Relaxed crystal structures

Sn7Sb2Te2 (R-3m), relaxed in PBEsol:
{"group": "R-3m", "cell": {"a": 4.328, "c": 59.326}, "sites": [["Sn", "3a", 0, 0, 0], ["Te", "6c", 0, 0, 0.3646], ["Sn", "6c", 0, 0, 0.7301], ["Sb", "6c", 0, 0, 0.093], ["Sn", "6c", 0, 0, 0.4548], ["Sn", "6c", 0, 0, 0.82]]}

Sn7Sb2Te2 (R-3m), relaxed in PBEsol:
{"group": "R-3m", "cell": {"a": 4.418, "c": 176.931}, "sites": [["Sn", "3a", 0, 0, 0], ["Te", "6c", 0, 0, 0.6769], ["Sn", "6c", 0, 0, 0.3539], ["Sb", "6c", 0, 0, 0.0305], ["Sn", "6c", 0, 0, 0.7059], ["Sn", "6c", 0, 0, 0.3837], ["Sb", "6c", 0, 0, 0.059], ["Sn", "6c", 0, 0, 0.736], ["Te", "6c", 0, 0, 0.4125], ["Sn", "6c", 0, 0, 0.09], ["Te", "6c", 0, 0, 0.7664], ["Sn", "6c", 0, 0, 0.444], ["Sb", "6c", 0, 0, 0.1201], ["Sn", "6c", 0, 0, 0.796], ["Sn", "6c", 0, 0, 0.4737], ["Sn", "6c", 0, 0, 0.1476], ["Sn", "6c", 0, 0, 0.1635]]}
